Relaxed structures: Ia-3 AgSbF6(100) on Pm-3m BaSnO3(100)

1 cell of AgSbF6(100) on 5 of BaSnO3(100), with [010] along [012]; the film is strained by −3.8% and −3.8% in the plane and +4.4% along its normal. The learned potential PET-MAD placed the film on the substrate, for up to three pairs of terminations. DFT then relaxed up to 6 Å on each side of the interface, with the rest of the substrate held and the rest of the film rigid, and the same atoms of each slab alone.

The interface (16 Ag, 25 Ba, 96 F, 75 O, 16 Sb and 25 Sn atoms), relaxed in r2SCAN+rVV10:
253
Lattice="4.1233 8.2465 0 -8.2465 4.1233 0 0 0 53.76" pbc="T T F"
Sn -2.063 2.06 7.114
O -0.001 2.059 7.095
O -6.182 4.122 7.095
O -2.059 4.122 7.095
Sn -6.187 6.184 7.114
O -4.124 6.182 7.095
Sn -2.063 6.184 7.114
O -0.001 6.182 7.095
Sn 2.06 6.184 7.114
O -6.182 8.245 7.095
O -2.059 8.245 7.095
O 2.064 8.245 7.095
O -4.124 10.306 7.095
Sn -2.063 10.307 7.114
O -0.001 10.306 7.095
O -2.062 2.061 9.14
Ba -4.125 4.12 9.086
Ba -0.002 4.12 9.086
O -6.185 6.184 9.14
O -2.062 6.184 9.14
O 2.062 6.184 9.14
Ba -4.125 8.243 9.086
Ba -0.002 8.243 9.086
Ba 4.122 8.243 9.086
O -2.062 10.307 9.14
O -4.123 2.061 11.196
Sn -2.061 2.06 11.202
O 0.001 2.061 11.196
O -6.183 4.122 11.197
O -2.059 4.122 11.197
Sn -6.184 6.183 11.202
O -4.123 6.184 11.196
Sn -2.061 6.183 11.202
O 0.001 6.184 11.196
Sn 2.062 6.183 11.202
O -6.183 8.245 11.197
O -2.059 8.245 11.197
O 2.064 8.245 11.197
O -4.122 10.308 11.196
Sn -2.061 10.306 11.202
Ba 0 0 13.256
O -2.062 2.062 13.256
Ba -4.123 4.123 13.256
Ba 0 4.123 13.256
O -6.185 6.185 13.256
O -2.062 6.185 13.256
O 2.062 6.185 13.256
Ba -4.123 8.246 13.256
Ba 0 8.246 13.256
O -2.062 10.308 13.256
O -4.123 2.062 15.318
Sn -2.062 2.062 15.318
O 0 2.062 15.318
O -6.185 4.123 15.318
O -2.062 4.123 15.318
O 2.062 4.123 15.318
Sn -6.185 6.185 15.318
O -4.123 6.185 15.318
Sn -2.062 6.185 15.318
O 0 6.185 15.318
Sn 2.062 6.185 15.318
O -2.062 8.247 15.318
O 2.062 8.246 15.318
O -4.123 10.308 15.318
Sn -2.062 10.308 15.318
Ba 0 0 17.38
O -2.062 2.062 17.38
Ba -4.123 4.123 17.38
Ba 0 4.123 17.38
O -6.185 6.185 17.38
O -2.062 6.185 17.38
O 2.062 6.185 17.38
Ba -4.123 8.246 17.38
Ba 0 8.246 17.38
O -2.062 10.308 17.38
O -4.123 2.062 19.441
Sn -2.062 2.062 19.441
O 0 2.062 19.441
O -6.185 4.123 19.441
O -2.062 4.123 19.441
O 2.062 4.123 19.441
Sn -6.185 6.185 19.441
O -4.123 6.185 19.441
Sn -2.062 6.185 19.441
O 0 6.185 19.441
Sn 2.062 6.185 19.441
O -2.062 8.247 19.441
O 2.062 8.246 19.441
O -4.123 10.308 19.441
Sn -2.062 10.308 19.441
O -2.093 2.073 21.503
Ba -8.243 4.125 21.5
Ba -4.121 4.124 21.494
Ba -0.001 4.126 21.496
O -6.164 6.175 21.495
O -2.058 6.23 21.504
O 2.05 6.188 21.488
Ba -4.123 8.242 21.482
Ba 0.008 8.252 21.482
O -2.033 10.265 21.505
O 0.003 2.069 23.51
O -6.174 4.107 23.543
O -2.069 4.146 23.537
O 2.058 4.127 23.511
Sn 2.076 6.182 23.54
O 2.075 8.249 23.513
O -4.106 10.284 23.507
Sn -2.053 2.083 23.57
Sn -6.184 6.178 23.556
O -4.102 6.206 23.575
Sn -2.052 6.201 23.572
O -0.004 6.2 23.573
Sn -2.063 10.297 23.574
O -0.016 10.3 23.637
O -2.042 8.246 23.728
Ba 0.289 8.19 25.514
Ba -4.323 8.314 25.548
Ba 0.018 0.086 25.646
O -2.023 2.033 25.586
Ba 0.025 4.049 25.611
Ba -4.13 4.179 25.567
O -2.052 5.97 25.636
O -6.197 6.22 25.562
O 2.089 6.188 25.563
O -2.258 10.459 25.634
Ag -2.059 6.828 27.476
Ag -1.608 9.953 27.487
F -6.373 4.428 27.95
F -4.354 6.073 28.22
F -3.307 3.572 28.26
F -0.849 4.53 28.33
F 1.435 2.986 28.407
F 0.569 6.885 28.405
F -4.009 8.74 28.492
F -4.543 11.29 28.57
F -1.285 1.916 28.76
F 0.098 9.355 28.902
Sb -5.894 5.713 29.276
Sb -1.902 3.505 29.539
F -1.776 7.598 29.511
F -2.258 10.386 29.712
Sb -4.125 10.022 29.9
Sb 0.078 7.792 29.991
F -4.998 4.347 30.247
F 2.311 5.442 30.158
F -2.495 5.134 30.306
F -7.422 5.294 30.301
F 1.857 8.088 30.489
F -5.315 6.896 30.65
F -2.917 2.557 30.843
F -0.486 3.457 30.826
F -0.101 6.204 30.985
F -3.59 8.761 31.215
F -4.113 11.294 31.288
F -0.578 8.752 31.477
Ag -0.833 0.997 32.071
Ag -5.072 2.742 32.126
Ag 1.204 4.637 32.192
Ag -3.17 6.68 32.195
F -2.624 4.688 33.292
F -5.335 4.78 33.286
F 1.345 7.852 33.276
F -5.181 9.85 33.272
F -2.084 2.16 33.647
F -0.996 6.766 33.646
F -5.885 7.297 33.638
F -2.851 10.928 33.643
F 0.439 1.338 34.129
F -0.144 4.006 34.131
F -3.167 8.286 34.12
F -0.664 9.416 34.12
Sb -1.906 3.697 34.753
Sb -6.046 5.765 34.752
Sb 0.143 7.823 34.75
Sb -3.984 9.874 34.751
F -3.668 3.378 35.378
F -4.283 6.072 35.376
F 0.958 6.236 35.389
F 3.449 7.341 35.383
F -6.211 4.232 35.868
F -1.744 5.232 35.868
F -5.107 8.818 35.863
F 1.259 8.892 35.854
F -1.192 2.719 36.22
F -6.762 6.737 36.224
F -1.058 7.795 36.224
F -2.776 9.903 36.219
Ag -0.89 0.607 37.25
Ag -5.01 2.665 37.251
Ag 1.177 4.729 37.254
Ag -2.948 6.794 37.255
F -3.119 3.666 38.278
F -4.839 5.791 38.282
F 0.85 6.842 38.292
F -4.686 10.873 38.298
F -0.789 4.744 38.649
F 0.3 9.359 38.644
F -7.181 4.705 38.652
F -4.146 8.345 38.653
F -1.105 2.101 39.126
F 1.397 3.232 39.126
F -1.623 7.523 39.134
F -2.206 10.191 39.137
Sb -1.922 3.689 39.757
Sb -6.042 5.761 39.756
Sb 0.139 7.827 39.758
Sb -3.968 9.882 39.758
F -5.227 4.174 40.395
F -2.736 5.279 40.389
F 2.517 5.439 40.383
F 1.902 8.133 40.382
F -3.046 2.633 40.869
F -0.026 6.294 40.873
F -4.926 6.831 40.86
F -3.805 11.417 40.874
F -0.714 3.718 41.225
F -7.242 5.733 41.23
F -0.577 8.799 41.23
F -3.254 8.904 41.226
Ag -2.649 6.849 42.136
Ag -5.159 2.646 42.198
Ag 1.244 4.533 42.215
Ag -0.859 0.583 42.352
F -5.326 4.719 43.347
F -2.664 4.773 43.31
F 1.372 7.975 43.423
F -5.275 9.773 43.364
F -2.972 10.883 43.628
F -0.888 6.833 43.744
F -2.049 2.24 43.751
F -5.898 7.241 43.833
F -3.207 8.198 44.066
F -0.694 9.524 44.12
F -0.215 4.064 44.172
F 0.504 1.336 44.257
Sb -2.005 3.817 44.812
Sb -3.996 9.758 44.787
Sb -5.938 5.656 44.876
Sb 0.127 7.992 44.87
F 3.404 7.243 45.38
F -3.702 3.433 45.489
F -4.24 6.033 45.547
F 1.008 6.435 45.54
F -6.242 4.116 45.931
F -1.702 5.33 45.909
F -5.178 8.782 45.923
F 1.32 9.002 45.963
F -2.791 9.867 46.205
F -1.198 2.904 46.346
F -1.071 7.893 46.293
F -6.717 6.536 46.444
Ag 0.705 4.531 46.638
Ag -0.42 0.766 46.691

The strained slab of Ia-3 AgSbF6(100) alone (16 Ag, 96 F and 16 Sb atoms), relaxed in r2SCAN+rVV10:
128
Lattice="4.1233 8.2465 0 -8.2465 4.1233 0 0 0 32" pbc="T T F"
Ag -5.16 3.18 6.537
Ag -2.792 6.309 6.567
F -4.998 5.718 6.819
F -2.975 3.808 6.901
F 0.921 6.926 6.959
F -4.68 10.836 7.045
F -7.233 4.656 7.313
F -0.721 4.852 7.324
F -4.122 8.281 7.338
F 0.378 9.499 7.301
F 1.356 3.258 7.703
F -1.492 7.69 7.721
F -1.054 2.145 7.759
F -2.259 10.112 7.857
Sb -1.765 3.733 8.421
Sb -6.177 5.799 8.368
Sb 0.278 7.939 8.382
Sb -4.043 9.812 8.462
F -5.262 4.233 8.982
F -2.639 5.316 9.041
F 2 8.197 9.113
F 2.48 5.394 9.169
F -4.939 6.784 9.407
F -2.993 2.757 9.478
F -0.017 6.428 9.5
F -3.777 11.309 9.611
F -0.478 8.922 9.828
F -0.603 3.771 9.912
F -7.306 5.743 9.881
F -3.272 8.806 9.886
Ag -5.016 2.706 10.91
Ag -0.806 0.491 11.045
Ag -3.122 6.746 11.017
Ag 1.057 5.023 11.096
F -2.615 4.707 12.033
F -5.325 4.799 12.027
F 1.355 7.872 12.017
F -5.171 9.87 12.013
F -2.074 2.179 12.388
F -0.986 6.785 12.387
F -5.875 7.316 12.379
F -2.841 10.948 12.384
F 0.449 1.357 12.869
F -0.135 4.025 12.872
F -3.157 8.305 12.861
F -0.654 9.436 12.861
Sb -1.897 3.716 13.493
Sb -6.036 5.784 13.493
Sb 0.153 7.842 13.491
Sb -3.974 9.893 13.492
F -3.658 3.397 14.118
F -4.273 6.091 14.117
F 0.968 6.255 14.13
F 3.459 7.36 14.124
F -6.201 4.251 14.608
F -1.734 5.252 14.609
F -5.098 8.837 14.604
F 1.269 8.911 14.595
F -1.182 2.738 14.961
F -6.752 6.756 14.965
F -1.048 7.814 14.965
F -2.766 9.922 14.96
Ag -0.88 0.626 15.991
Ag -5 2.684 15.992
Ag 1.187 4.748 15.995
Ag -2.938 6.813 15.996
F -3.11 3.685 17.019
F -4.83 5.81 17.023
F 0.86 6.861 17.032
F -4.676 10.892 17.039
F -7.171 4.724 17.393
F -0.779 4.763 17.39
F -4.136 8.364 17.393
F 0.31 9.378 17.384
F -1.095 2.12 17.867
F 1.407 3.251 17.866
F -1.613 7.542 17.875
F -2.196 10.21 17.878
Sb -1.912 3.708 18.498
Sb -6.032 5.78 18.497
Sb 0.149 7.846 18.499
Sb -3.958 9.901 18.499
F -5.217 4.193 19.136
F -2.726 5.298 19.129
F 2.526 5.458 19.124
F 1.912 8.152 19.122
F -3.036 2.652 19.609
F -0.017 6.313 19.614
F -4.916 6.85 19.601
F -3.796 11.436 19.615
F -0.705 3.737 19.966
F -7.233 5.752 19.971
F -0.567 8.818 19.971
F -3.244 8.923 19.967
Ag -5.149 2.665 20.939
Ag -2.639 6.868 20.877
Ag 1.254 4.552 20.955
Ag -0.85 0.602 21.092
F -5.316 4.739 22.088
F -2.654 4.792 22.051
F -5.265 9.792 22.105
F 1.382 7.994 22.164
F -2.962 10.902 22.369
F -2.039 2.259 22.491
F -0.878 6.852 22.485
F -5.888 7.26 22.574
F -3.197 8.217 22.806
F -0.205 4.083 22.912
F -0.684 9.543 22.861
F 0.514 1.355 22.997
Sb -3.986 9.777 23.527
Sb -1.995 3.836 23.553
Sb -5.928 5.675 23.617
Sb 0.137 8.011 23.611
F 3.414 7.262 24.121
F -3.692 3.452 24.23
F -4.23 6.052 24.288
F 1.018 6.454 24.281
F -1.693 5.349 24.649
F -6.232 4.135 24.672
F -5.168 8.801 24.664
F 1.33 9.021 24.704
F -2.781 9.887 24.945
F -1.061 7.912 25.034
F -1.188 2.923 25.087
F -6.707 6.555 25.185
Ag -0.41 0.785 25.431
Ag 0.715 4.55 25.379

The interface (16 Ag, 25 Ba, 96 F, 75 O, 16 Sb and 25 Sn atoms), relaxed in r2SCAN+rVV10:
253
Lattice="4.1233 8.2465 0 -8.2465 4.1233 0 0 0 53.76" pbc="T T F"
O -2.065 2.06 7.253
O -6.188 6.183 7.253
O -2.065 6.183 7.253
O 2.059 6.183 7.253
O -2.065 10.307 7.253
Ba -8.245 4.122 7.377
Ba -4.122 4.122 7.377
Ba 0.001 4.122 7.377
Ba -4.122 8.245 7.377
Ba 0.001 8.245 7.377
Sn -2.063 2.059 9.292
O 0 2.06 9.313
O -6.184 4.122 9.313
O -2.061 4.122 9.313
Sn -6.186 6.183 9.292
O -4.123 6.183 9.313
Sn -2.063 6.183 9.292
O 0 6.183 9.313
Sn 2.061 6.183 9.292
O -6.184 8.245 9.313
O -2.061 8.245 9.313
O 2.062 8.245 9.313
O -4.123 10.307 9.313
Sn -2.063 10.306 9.292
O 0 10.307 9.313
O -2.063 2.062 11.363
Ba -4.126 4.12 11.392
Ba -0.003 4.12 11.392
O -6.186 6.185 11.363
O -2.063 6.185 11.363
O 2.061 6.185 11.363
Ba -4.126 8.244 11.392
Ba -0.002 8.244 11.392
Ba 4.121 8.244 11.392
O -2.063 10.309 11.363
O -4.123 2.062 13.426
Sn -2.062 2.062 13.426
O 0 2.062 13.426
O -6.185 4.123 13.426
O -2.062 4.123 13.426
O 2.062 4.123 13.426
Sn -6.185 6.185 13.426
O -4.123 6.185 13.426
Sn -2.062 6.185 13.426
O 0 6.185 13.426
Sn 2.062 6.185 13.426
O -2.062 8.247 13.426
O 2.062 8.246 13.426
O -4.123 10.308 13.426
Sn -2.062 10.308 13.426
Ba 0 0 15.487
O -2.062 2.062 15.487
Ba -4.123 4.123 15.487
Ba 0 4.123 15.487
O -6.185 6.185 15.487
O -2.062 6.185 15.487
O 2.062 6.185 15.487
Ba -4.123 8.246 15.487
Ba 0 8.246 15.487
O -2.062 10.308 15.487
O -4.123 2.062 17.549
Sn -2.062 2.062 17.549
O 0 2.062 17.549
O -6.185 4.123 17.549
O -2.062 4.123 17.549
O 2.062 4.123 17.549
Sn -6.185 6.185 17.549
O -4.123 6.185 17.549
Sn -2.062 6.185 17.549
O 0 6.185 17.549
Sn 2.062 6.185 17.549
O -2.062 8.247 17.549
O 2.062 8.246 17.549
O -4.123 10.308 17.549
Sn -2.062 10.308 17.549
Ba 0 0 19.611
O -2.062 2.062 19.611
Ba -4.123 4.123 19.611
Ba 0 4.123 19.611
O -6.185 6.185 19.611
O -2.062 6.185 19.611
O 2.062 6.185 19.611
Ba -4.123 8.246 19.611
Ba 0 8.246 19.611
O -2.062 10.308 19.611
O -4.123 2.062 21.676
Sn -2.056 2.062 21.666
O 0.003 2.067 21.674
O -6.189 4.121 21.661
O -2.063 4.122 21.664
O 2.062 4.124 21.681
Sn -6.185 6.184 21.673
O -4.123 6.184 21.663
Sn -2.061 6.186 21.657
O 0 6.188 21.663
Sn 2.062 6.187 21.673
O -2.059 8.25 21.664
O 2.066 8.25 21.661
O -4.125 10.304 21.674
Sn -2.067 10.309 21.666
O -2.053 2.047 23.735
Ba -4.135 4.117 23.714
Ba 0.009 4.122 23.748
O -6.169 6.159 23.737
O -2.061 6.186 23.706
O 2.047 6.212 23.738
Ba -4.132 8.25 23.749
Ba 0.013 8.255 23.714
O -2.069 10.326 23.735
Ba 0 0.001 23.769
O 2.062 4.124 25.616
O -2.11 4.121 25.71
Sn -2.061 6.187 25.716
O -2.012 8.253 25.711
O 0.016 2.048 25.75
O -4.122 2.064 25.782
Sn -2.008 2.052 25.772
O -6.114 4.141 25.76
Sn -6.19 6.221 25.791
O -4.104 6.164 25.768
O -0.018 6.21 25.768
Sn 2.067 6.151 25.793
O 1.992 8.232 25.759
O -4.138 10.325 25.751
Sn -2.114 10.321 25.772
Ag -4.065 4.085 27.221
Ag -0.054 8.294 27.22
F -2.42 2.12 28.035
F -1.698 10.268 28.036
F 1.445 5.432 28.162
F -5.548 6.959 28.166
F -0.959 4.281 28.366
F -3.149 8.111 28.37
F -6.195 4.527 28.566
F 2.082 7.866 28.565
F -3.341 5.541 28.941
F -0.767 6.846 28.945
F -0.117 1.446 29.16
F -3.994 10.945 29.161
Sb 0.116 5.266 29.537
Sb -4.222 7.121 29.54
Sb -1.885 1.137 29.657
Sb -2.226 11.254 29.658
F -4.526 3.286 30.079
F 0.417 9.103 30.084
F 0.88 3.687 30.22
F -4.981 8.7 30.228
F -1.895 2.746 30.643
F -2.215 9.645 30.643
F -5.275 6.028 30.689
F 1.175 6.357 30.683
F -1.125 5.24 30.981
F -2.979 7.143 30.983
F -6.907 3.922 31.213
F 2.804 8.469 31.209
Ag -3.165 4.319 31.927
Ag -0.947 8.079 31.938
Ag 0.995 2.066 32.038
Ag -5.104 10.327 32.045
F -4.963 3.132 33.12
F 0.701 4.184 33.1
F -4.813 8.207 33.104
F 0.861 9.266 33.114
F -0.92 2.09 33.466
F -4.277 5.682 33.474
F 0.165 6.696 33.471
F -3.186 10.295 33.475
F -1.759 4.857 33.948
F -2.356 7.538 33.948
F -6.997 4.707 33.959
F 2.889 7.697 33.956
Sb -2.048 1.041 34.58
Sb -6.186 3.112 34.581
Sb 0.002 5.157 34.579
Sb -4.116 7.227 34.578
F -2.861 2.636 35.204
F 1.762 5.46 35.211
F -5.874 6.927 35.217
F -1.262 9.758 35.205
F -0.169 3.624 35.691
F -5.056 4.164 35.696
F 0.948 8.236 35.695
F -3.93 8.762 35.682
F -0.7 6.14 36.047
F -3.274 11.343 36.048
F -0.841 1.052 36.052
F -3.417 6.25 36.052
Ag 1.036 2.075 37.082
Ag -3.084 4.137 37.083
Ag -1.027 8.257 37.079
Ag -5.145 10.318 37.078
F -2.752 2.022 38.11
F 1.222 5.194 38.126
F -5.324 7.204 38.119
F -1.361 10.369 38.106
F -1.125 4.11 38.48
F -6.019 4.634 38.477
F 1.908 7.744 38.48
F -2.981 8.274 38.471
F -0.294 1.353 38.954
F -3.296 5.635 38.962
F -0.812 6.769 38.965
F -3.821 11.042 38.954
Sb -2.054 1.042 39.584
Sb -6.183 3.095 39.585
Sb -0.001 5.174 39.586
Sb -4.11 7.226 39.586
F -4.423 3.398 40.216
F 0.8 3.573 40.211
F -4.923 8.821 40.21
F 0.311 8.988 40.223
F -1.868 2.577 40.688
F -5.237 6.174 40.701
F 1.129 6.225 40.702
F -2.231 9.809 40.696
F -6.885 4.079 41.053
F -1.213 5.159 41.054
F -2.903 7.237 41.058
F 2.768 8.312 41.058
Ag 0.839 2.011 42.042
Ag -3.219 4.409 41.964
Ag -0.953 8.126 42.026
Ag 3.064 6.205 42.179
F -4.871 3.151 43.138
F 0.696 4.063 43.192
F 0.807 9.236 43.175
F -4.731 8.302 43.251
F 0.202 6.571 43.456
F -4.288 5.809 43.572
F -3.144 10.371 43.578
F -0.957 2.045 43.661
F -1.806 4.772 43.893
F -2.252 7.579 43.948
F -6.908 4.686 43.999
F 2.848 7.747 44.084
Sb -6.032 3.106 44.64
Sb -0.084 5.077 44.614
Sb -3.971 7.316 44.698
Sb 1.923 9.309 44.704
F 1.71 5.365 45.208
F -1.197 9.763 45.317
F -2.918 2.647 45.375
F -5.745 7.086 45.368
F -5.003 4.255 45.736
F -0.156 3.546 45.751
F 0.873 8.142 45.759
F -3.878 8.876 45.791
F -0.72 6.107 46.033
F -3.331 6.298 46.12
F -3.123 11.45 46.174
F -1.029 0.967 46.272
Ag -7.087 5.702 46.466
Ag 2.947 6.666 46.519
